Relaxed surfaces of NaTaO2 (P63/mmc)

Miller indices refer to the conventional cell with roughly a = 2.9 Å, c = 11.7 Å. A slab's termination, or an adsorbate's site, needn't be the most stable one. Unless it was free, the lattice is the bulk crystal's, which may come from another functional.

A (10-11) slab (20 Na, 40 O and 20 Ta atoms), relaxed in r2SCAN:
80
Lattice="5.8826 0 0 1.4707 11.8367 0 0 0 27.3378" pbc="T T F"
Na 5.883 0.386 7.261
Ta 2.974 8.776 7.758
Ta 5.85 8.776 7.758
O 1.471 7.345 8.162
O 4.412 7.335 8.182
Na 2.936 5.531 8.509
Na 5.888 5.532 8.512
O 1.436 1.436 8.687
O 4.447 1.436 8.687
O 4.412 9.878 8.733
O 1.471 9.914 8.767
O 1.475 3.922 9.234
O 4.408 3.923 9.233
Ta 2.942 2.476 9.683
Ta 5.883 2.496 9.715
Na 2.97 11.355 9.803
Na 5.855 11.355 9.803
Ta 4.412 8.248 10.202
Ta 1.471 8.27 10.153
O 2.943 6.827 10.707
O 5.881 6.826 10.707
O 2.941 0.84 11.077
O 5.883 0.844 11.089
Na 1.473 5.097 11.152
Na 4.41 5.091 11.154
O 2.946 9.367 11.251
O 5.878 9.367 11.251
O 2.941 3.361 11.649
O 5.883 3.369 11.67
Ta 1.472 1.916 12.196
Ta 4.41 1.917 12.193
Na 1.472 10.758 12.385
Na 4.411 10.759 12.399
Ta 2.942 7.732 12.661
Ta 5.882 7.732 12.66
O 1.47 6.272 13.185
O 4.413 6.272 13.187
O 1.471 0.257 13.588
O 4.412 0.259 13.585
Na 2.941 4.546 13.664
Na 5.883 4.55 13.674
O 1.471 8.839 13.75
O 4.412 8.837 13.753
O 1.472 2.823 14.153
O 4.411 2.824 14.151
Ta 2.941 1.364 14.677
Ta 5.882 1.364 14.677
Na 5.884 10.174 14.938
Na 2.94 10.175 14.953
Ta 1.469 7.18 15.142
Ta 4.414 7.179 15.144
O 2.941 5.727 15.668
O 5.883 5.735 15.688
O 1.466 11.566 16.087
O 4.417 11.566 16.087
Na 1.468 3.999 16.185
Na 4.414 4.005 16.183
O 2.941 8.252 16.249
O 5.883 8.256 16.261
O 2.943 2.269 16.631
O 5.881 2.269 16.631
Ta 4.412 0.848 17.135
Ta 1.471 0.826 17.184
Na 1.442 9.578 17.535
Na 4.44 9.577 17.535
Ta 2.941 6.6 17.623
Ta 5.882 6.62 17.655
O 1.466 5.174 18.103
O 4.416 5.173 18.105
O 2.941 11.018 18.571
O 5.882 11.055 18.605
O 1.505 7.66 18.65
O 4.377 7.659 18.651
Na 2.936 3.564 18.826
Na 5.888 3.565 18.829
O 1.471 1.751 19.176
O 4.412 1.76 19.156
Ta 2.974 0.32 19.58
Ta 5.85 0.32 19.58
Na 2.941 8.71 20.077

A (20-21) slab (18 Na, 36 O and 18 Ta atoms), relaxed in r2SCAN with the first 29 atoms held:
72
Lattice="2.9413 0 0 1.4707 23.2587 0 0 0 27.7706" pbc="T T F"
O 1.471 0.916 11.737
O 1.471 18.337 11.948
O 1.471 3.527 12.025
Na 2.941 10.932 11.986
O 1.471 20.948 12.236
Ta 1.471 7.966 12.514
Na 2.941 16.677 12.619
Ta 2.941 2.129 12.725
O 1.471 12.406 13.003
O 2.941 6.568 13.214
O 1.471 15.017 13.291
Na 2.941 22.422 13.252
O 2.941 9.179 13.502
Ta 1.471 19.456 13.78
Na 1.471 4.908 13.885
Ta 2.941 13.618 13.991
O 2.941 0.637 14.269
Na 1.471 10.653 14.518
O 2.941 18.058 14.48
O 2.941 3.248 14.557
O 2.941 20.669 14.768
Ta 2.941 7.688 15.046
Na 1.471 16.398 15.151
Ta 1.471 1.85 15.257
O 2.941 12.127 15.535
O 1.471 6.289 15.746
O 2.941 14.738 15.823
Na 1.471 22.143 15.784
O 1.471 8.9 16.034
Ta 1.471 8.517 7.559
Na 2.941 23.144 8.047
O 2.941 7.125 8.128
O 2.941 9.749 8.42
Na 1.471 5.349 8.654
Ta 1.471 20.022 8.813
O 2.941 1.217 9.263
Na 1.471 11.357 9.336
O 2.941 18.615 9.366
O 2.941 3.774 9.548
O 2.941 21.248 9.744
Na 1.471 16.86 9.937
Ta 2.941 8.246 10.002
Ta 1.471 2.41 10.187
O 2.941 12.705 10.541
O 1.471 6.864 10.673
Na 1.471 22.72 10.703
O 2.941 15.262 10.822
O 1.471 9.447 10.961
Na 2.941 5.19 11.318
Ta 2.941 19.725 11.267
Ta 1.471 13.9 11.453
Ta 2.941 19.183 16.312
Na 2.941 4.619 16.445
Ta 1.471 13.362 16.496
O 1.471 0.366 16.802
O 1.471 17.821 16.945
O 1.471 2.939 17.095
O 1.471 20.377 17.229
Na 2.941 10.319 17.326
Ta 1.471 7.364 17.617
Ta 2.941 1.562 17.766
Na 2.941 16.279 17.827
O 1.471 11.944 18.118
O 2.941 5.976 18.204
O 2.941 8.445 18.43
O 1.471 14.532 18.354
Na 2.941 21.707 18.434
Ta 2.941 13.165 18.949
Na 1.471 4.467 19.148
O 2.941 0.055 19.343
O 2.941 2.671 19.643
Ta 1.471 1.282 20.207

A (10-11) slab (10 Na, 20 O and 10 Ta atoms), relaxed in r2SCAN with the first 13 atoms held:
40
Lattice="2.9413 0 0 1.4707 11.8367 0 0 0 27.1305" pbc="T T F"
O 2.941 3.374 11.671
Ta 1.471 1.909 12.218
Na 1.471 10.74 12.425
Ta 2.941 7.736 12.632
O 1.471 6.27 13.179
O 1.471 0.26 13.594
Na 2.941 4.548 13.669
O 1.471 8.836 13.744
O 1.471 2.826 14.159
Ta 2.941 1.36 14.705
Na 2.941 10.192 14.913
Ta 1.471 7.187 15.12
O 2.941 5.722 15.666
Na 2.941 0.205 7.326
Ta 2.941 8.858 7.755
O 1.471 7.398 8.146
Na 2.941 5.585 8.51
O 1.471 1.392 8.676
O 1.471 9.971 8.818
O 1.471 3.906 9.233
Ta 2.941 2.482 9.722
Na 2.941 11.331 9.925
Ta 1.471 8.287 10.16
O 2.941 6.838 10.677
O 2.941 0.842 11.103
Na 1.471 5.112 11.146
O 2.941 9.383 11.266
O 1.471 11.575 16.114
Na 1.471 3.998 16.179
O 2.941 8.244 16.241
O 2.941 2.273 16.634
Ta 1.471 0.853 17.181
Ta 2.941 6.59 17.644
Na 1.471 9.564 17.684
O 1.471 5.155 18.08
O 1.471 7.58 18.568
O 2.941 11.099 18.635
Na 2.941 3.602 18.875
O 1.471 1.806 19.158
Ta 2.941 0.384 19.597

A (10-12) slab (10 Na, 20 O and 10 Ta atoms), relaxed in r2SCAN:
40
Lattice="2.9413 0 0 0 12.6323 0 0 0 26.0601" pbc="T T F"
O 1.471 1.264 7.59
Na 1.471 11.753 7.905
Na 0 5.271 8.147
Ta 0 8.595 8.099
O 1.471 7.101 8.201
O 1.471 3.546 8.575
Ta 0 2.053 8.704
O 1.471 9.483 9.337
O 0 0.152 9.726
Ta 1.471 7.579 10.359
O 0 6.067 10.587
Na 0 10.66 10.63
Na 1.471 4.292 10.682
O 0 2.483 10.824
Ta 1.471 0.955 11.051
O 0 8.442 11.646
O 1.471 11.696 12.08
Ta 0 6.557 12.68
O 1.471 5.023 12.915
Na 0 3.234 13.03
Na 1.471 9.55 13.03
O 1.471 1.445 13.145
Ta 0 12.544 13.38
O 1.471 7.405 13.98
O 0 10.659 14.414
Ta 1.471 5.513 15.009
O 0 3.985 15.236
Na 1.471 2.176 15.378
Na 0 8.44 15.43
O 0 0.401 15.473
Ta 1.471 11.522 15.701
O 0 6.316 16.334
O 1.471 9.617 16.723
Ta 0 4.415 17.356
O 1.471 2.923 17.485
Na 0 1.197 17.913
O 1.471 12 17.859
Ta 0 10.506 17.961
Na 1.471 7.347 18.155
O 1.471 5.205 18.471

A (20-23) slab (18 Na, 36 O and 18 Ta atoms), relaxed in r2SCAN with the first 29 atoms held:
72
Lattice="2.9413 0 0 1.4707 24.349 0 0 0 25.985" pbc="T T F"
O 1.471 8.146 11.087
Ta 1.471 18.94 11.078
Na 2.941 21.951 11.179
Ta 2.941 0.612 11.279
O 2.941 11.406 11.27
O 2.941 17.427 11.472
Na 1.471 15.664 11.783
O 2.941 13.901 12.095
Ta 1.471 6.366 12.287
O 2.941 19.921 12.296
Na 2.941 9.377 12.388
Ta 1.471 12.387 12.489
O 1.471 23.181 12.479
O 2.941 4.853 12.681
Na 1.471 3.089 12.993
O 2.941 1.326 13.304
O 2.941 7.347 13.506
Ta 2.941 18.141 13.496
Na 1.471 21.151 13.597
O 1.471 10.607 13.689
Ta 2.941 24.162 13.698
O 1.471 16.627 13.89
Na 2.941 14.864 14.202
O 1.471 13.101 14.513
Ta 2.941 5.567 14.706
O 1.471 19.122 14.715
Na 1.471 8.577 14.806
Ta 2.941 11.587 14.907
O 2.941 22.382 14.898
Na 2.941 11.194 7.446
Ta 1.471 7.983 7.546
O 2.941 0.574 7.806
O 2.941 6.497 7.783
Na 1.471 4.647 7.94
Na 1.471 22.837 8.397
O 2.941 2.949 8.546
O 2.941 8.978 8.713
Ta 2.941 19.71 8.736
Ta 1.471 1.475 8.831
O 1.471 12.224 8.912
O 1.471 18.227 8.998
Na 2.941 16.396 9.202
O 1.471 14.66 9.734
Ta 2.941 7.167 9.882
O 1.471 20.74 9.875
Na 1.471 10.211 9.96
O 2.941 24.026 10.047
Ta 2.941 13.196 10.067
O 1.471 5.679 10.25
Na 2.941 3.91 10.553
O 1.471 2.111 10.895
O 1.471 4.07 15.095
Na 2.941 2.286 15.433
O 1.471 0.511 15.71
O 1.471 6.507 15.936
Ta 1.471 17.288 15.945
O 2.941 9.79 16.098
Ta 1.471 23.384 16.093
O 2.941 15.815 16.223
Na 2.941 20.237 16.269
Na 1.471 14.129 16.817
O 2.941 12.289 16.989
O 2.941 18.177 16.964
Ta 1.471 4.727 17.154
Ta 1.471 10.811 17.244
O 2.941 3.254 17.442
O 1.471 21.656 17.382
Na 2.941 7.714 17.608
Na 1.471 1.61 18.06
O 2.941 5.627 18.179
O 1.471 24.132 18.16
Ta 2.941 22.673 18.449

A (11-28) slab (20 Na, 40 O and 20 Ta atoms), relaxed in r2SCAN:
80
Lattice="5.0945 0 0 0 16.4936 0 0 0 26.0502" pbc="T T F"
Na 1.826 2.002 7.246
Na 3.268 10.249 7.246
O 0.779 4.031 7.554
O 4.316 12.277 7.554
Ta 4.49 4.915 8.444
Ta 0.605 13.162 8.444
O 3.368 3.196 8.506
O 1.726 11.443 8.506
Na 4.979 0.028 9.125
Na 0.115 8.274 9.125
O 0.697 5.936 9.406
O 4.398 14.182 9.406
O 0.902 2.058 9.542
Ta 1.717 3.978 9.485
O 4.192 10.304 9.542
Ta 3.377 12.225 9.485
Na 2.529 7.143 10.24
Na 2.565 15.39 10.24
O 3.384 4.914 10.333
O 1.71 13.16 10.333
Ta 4.264 2.923 10.473
Ta 0.83 11.169 10.473
O 3.442 0.986 10.562
O 1.653 9.232 10.562
O 0.874 3.849 11.411
O 4.22 12.096 11.411
Ta 1.735 1.873 11.488
Na 5.052 6.057 11.503
Ta 3.36 10.12 11.488
Na 0.043 14.304 11.503
O 4.207 8.175 11.561
O 0.887 16.422 11.561
O 3.428 2.806 12.423
O 1.667 11.053 12.423
Ta 4.281 0.828 12.516
Na 2.541 4.985 12.494
Ta 0.813 9.074 12.516
Na 2.554 13.232 12.494
O 1.67 7.118 12.594
O 3.424 15.365 12.594
O 0.877 1.742 13.456
Ta 3.36 8.032 13.534
O 4.218 9.988 13.456
Ta 1.734 16.279 13.534
Na 0.006 3.874 13.556
O 4.214 6.054 13.628
Na 5.088 12.121 13.556
O 0.88 14.3 13.628
O 3.434 0.684 14.489
Na 2.59 2.802 14.547
O 1.66 8.931 14.489
Na 2.504 11.049 14.547
O 1.673 5.01 14.639
Ta 0.812 6.986 14.562
O 3.421 13.257 14.639
Ta 4.282 15.233 14.562
O 4.2 7.874 15.488
O 0.894 16.12 15.488
Ta 3.377 5.937 15.577
Ta 1.717 14.184 15.577
O 4.257 3.946 15.717
O 0.837 12.193 15.717
Na 0.018 1.716 15.81
Na 5.077 9.963 15.81
O 1.645 6.802 16.509
O 3.45 15.048 16.509
O 1.85 2.924 16.644
Ta 0.83 4.881 16.565
O 3.244 11.17 16.644
Ta 4.265 13.128 16.565
Na 2.432 0.585 16.925
Na 2.663 8.832 16.925
O 4.273 5.663 17.544
O 0.821 13.91 17.544
Ta 3.152 3.944 17.606
Ta 1.942 12.191 17.606
O 1.769 4.829 18.496
O 3.326 13.076 18.496
Na 0.721 6.857 18.804
Na 4.373 15.104 18.804

A (10-13) slab (20 Na, 40 O and 20 Ta atoms), relaxed in r2SCAN:
80
Lattice="5.8826 0 0 1.4707 13.857 0 0 0 25.5245" pbc="T T F"
Na 1.44 11.54 6.847
Na 5.859 5.18 7.195
O 4.427 6.807 7.539
O 1.457 6.771 7.551
Ta 5.918 8.274 7.747
Ta 2.908 8.201 7.757
O 1.471 13.342 8.132
O 4.412 13.363 8.135
Na 4.397 11.201 8.372
O 1.48 8.793 9.14
O 4.405 8.839 9.133
Ta 1.469 0.109 9.377
Ta 4.413 0.108 9.377
O 2.941 1.608 9.482
O 5.883 1.615 9.459
Na 1.5 3.381 9.516
Na 4.383 3.381 9.518
O 5.88 5.201 9.648
O 2.945 5.218 9.718
Ta 4.408 6.768 9.745
Ta 1.476 6.739 9.762
O 2.959 11.981 10.136
O 5.864 11.982 10.136
Na 2.916 9.765 10.611
Na 5.909 9.765 10.604
O 2.942 7.37 11.181
O 5.884 7.366 11.172
O 1.466 0.239 11.546
O 4.415 0.239 11.543
Ta 1.47 12.55 11.537
Ta 4.411 12.558 11.553
Na 2.939 2.009 11.704
Na 5.885 2.014 11.69
O 1.471 3.794 11.837
O 4.412 3.793 11.828
Ta 5.883 5.334 11.85
Ta 2.942 5.339 11.859
O 1.473 10.518 12.244
O 4.409 10.52 12.243
Na 1.471 8.238 12.762
Na 4.412 8.238 12.762
O 1.468 5.958 13.281
O 4.415 5.956 13.281
Ta 2.941 11.143 13.675
Ta 5.882 11.137 13.665
O 1.47 12.683 13.687
O 4.412 12.683 13.696
Na 1.468 0.605 13.835
Na 4.415 0.61 13.821
O 2.938 2.38 13.981
O 5.887 2.38 13.979
Ta 1.471 3.926 13.988
Ta 4.413 3.918 13.972
O 5.882 9.106 14.344
O 2.94 9.11 14.352
Na 2.915 6.711 14.921
Na 5.908 6.711 14.914
O 2.96 4.494 15.389
O 5.865 4.495 15.388
Ta 1.465 9.737 15.762
Ta 4.416 9.709 15.779
O 5.879 11.258 15.807
O 2.944 11.275 15.876
O 4.412 1.011 16.042
Na 1.441 13.095 16.008
Na 4.441 13.095 16.007
O 1.471 1.004 16.065
Ta 2.941 2.511 16.148
Ta 5.884 2.51 16.147
O 4.418 7.637 16.392
O 1.462 7.683 16.384
Na 4.427 5.275 17.153
O 1.47 3.135 17.392
O 4.412 3.113 17.39
Ta 2.906 8.202 17.778
Ta 5.916 8.275 17.767
O 1.485 9.705 17.973
O 4.397 9.669 17.985
Na 2.965 11.296 18.329
Na 1.501 4.936 18.677

A (11-27) slab (20 Na, 40 O and 20 Ta atoms), relaxed in r2SCAN with the first 33 atoms held:
80
Lattice="5.0945 0 0 2.5472 15.479 0 0 0 27.0807" pbc="T T F"
Na 2.547 3.338 11.344
O 1.698 1.183 11.394
Ta 3.396 14.703 11.618
O 4.245 12.744 11.843
O 5.944 8.433 11.943
Na 5.094 10.589 11.893
Ta 1.698 6.474 12.168
Na 5.094 2.36 12.442
O 0.849 4.515 12.392
O 4.245 0.205 12.492
Ta 5.944 13.725 12.717
O 6.793 11.766 12.941
O 3.396 7.455 13.041
Na 2.547 9.61 12.991
Ta 4.245 5.496 13.266
Na 2.547 1.382 13.54
O 3.396 3.537 13.49
O 4.245 14.706 13.59
Ta 3.396 12.747 13.815
O 4.245 10.788 14.04
O 5.944 6.477 14.139
Na 5.094 8.632 14.089
Ta 1.698 4.518 14.364
Na 5.094 0.404 14.639
O 0.849 2.559 14.589
O 6.793 13.728 14.689
Ta 5.944 11.769 14.913
O 1.698 9.81 15.138
O 3.396 5.499 15.238
Na 2.547 7.654 15.188
Ta 4.245 3.54 15.462
O 3.396 1.581 15.687
Na 5.094 14.905 15.737
Na 4.79 6.515 7.334
Na 3.297 14.556 7.364
O 1.794 1.121 7.549
O 5.77 8.382 8.057
Ta 3.18 2.068 8.378
O 4.298 0.356 8.535
Na 2.444 5.383 8.96
Ta 4.425 9.33 8.968
O 3.373 7.517 9.099
O 1.835 3.111 9.285
Na 5.235 12.699 9.403
Ta 0.858 1.185 9.47
O 4.224 14.751 9.659
O 5.767 10.401 9.807
Ta 1.701 8.427 9.962
Na 5.108 4.356 10.109
O 5.961 6.497 10.203
O 4.273 2.174 10.263
Ta 3.408 0.194 10.53
Na 2.529 11.629 10.625
O 3.361 9.396 10.831
O 6.783 13.75 10.755
Ta 4.24 7.438 11.081
O 3.397 5.502 11.284
O 4.228 12.732 15.762
Ta 3.404 10.811 15.998
O 0.861 4.504 16.31
O 4.271 8.837 16.272
Ta 1.691 2.584 16.543
Na 5.092 6.62 16.487
O 0.827 0.614 16.813
O 6.76 11.735 16.862
Ta 5.937 9.822 17.07
Na 2.538 13.837 17.07
O 1.869 7.873 17.292
O 3.432 3.51 17.413
Ta 4.27 1.59 17.636
Na 2.405 5.554 17.685
O 5.771 15.131 17.866
O 4.288 10.69 17.969
Ta 3.166 8.979 18.168
O 0.811 2.504 18.492
Ta 1.922 0.756 18.698
O 1.787 9.939 18.985
Na 5.796 12.075 19.052
O 3.283 1.716 19.553
Na 4.354 3.727 19.706
